Relaxed point defects in Ca6Cu16Al7 (Fm-3m)

Each is one defect in a periodic cell, named by the atoms that it adds and removes. Nearby atoms may have rearranged, and its site needn't be the most stable one. Unless it was free, the lattice is the bulk crystal's, which may come from another functional.

One interstitial H atom (Al7Ca6Cu16H), relaxed in r2SCAN with the lattice free:
30
Lattice="6.1494 0 -6.1494 -6.1494 -6.1494 0 0 6.1494 -6.1494" pbc="T T T"
Cu 2.167 2.164 -10.156
Cu 3.988 3.986 -10.156
Ca 0.003 0 -9.768
Cu 3.988 2.164 -8.335
Cu 2.167 3.986 -8.335
Cu -1.507 -1.509 -7.68
Cu 1.512 -1.509 -7.68
Cu -1.507 1.51 -7.68
Cu 1.512 1.51 -7.68
Ca 0.003 -3.597 -6.171
Ca -3.595 0 -6.171
Al 0.003 0 -6.171
Ca 3.6 0 -6.171
Al 3.077 3.075 -6.171
Ca 0.003 3.598 -6.171
Cu -1.507 -1.509 -4.661
Cu 1.512 -1.509 -4.661
Cu -1.507 1.51 -4.661
Cu 1.512 1.51 -4.661
Cu -2.161 -3.985 -4.007
Cu -3.983 -2.164 -4.007
Al 0.003 -3.074 -3.096
Al -3.072 0 -3.096
Al 3.077 0 -3.096
Al 0.003 3.075 -3.096
Ca 0.003 0 -2.573
Cu -3.983 -3.985 -2.185
Cu -2.161 -2.164 -2.185
Al -3.072 -3.074 -0.021
H 0.003 0 -0.021
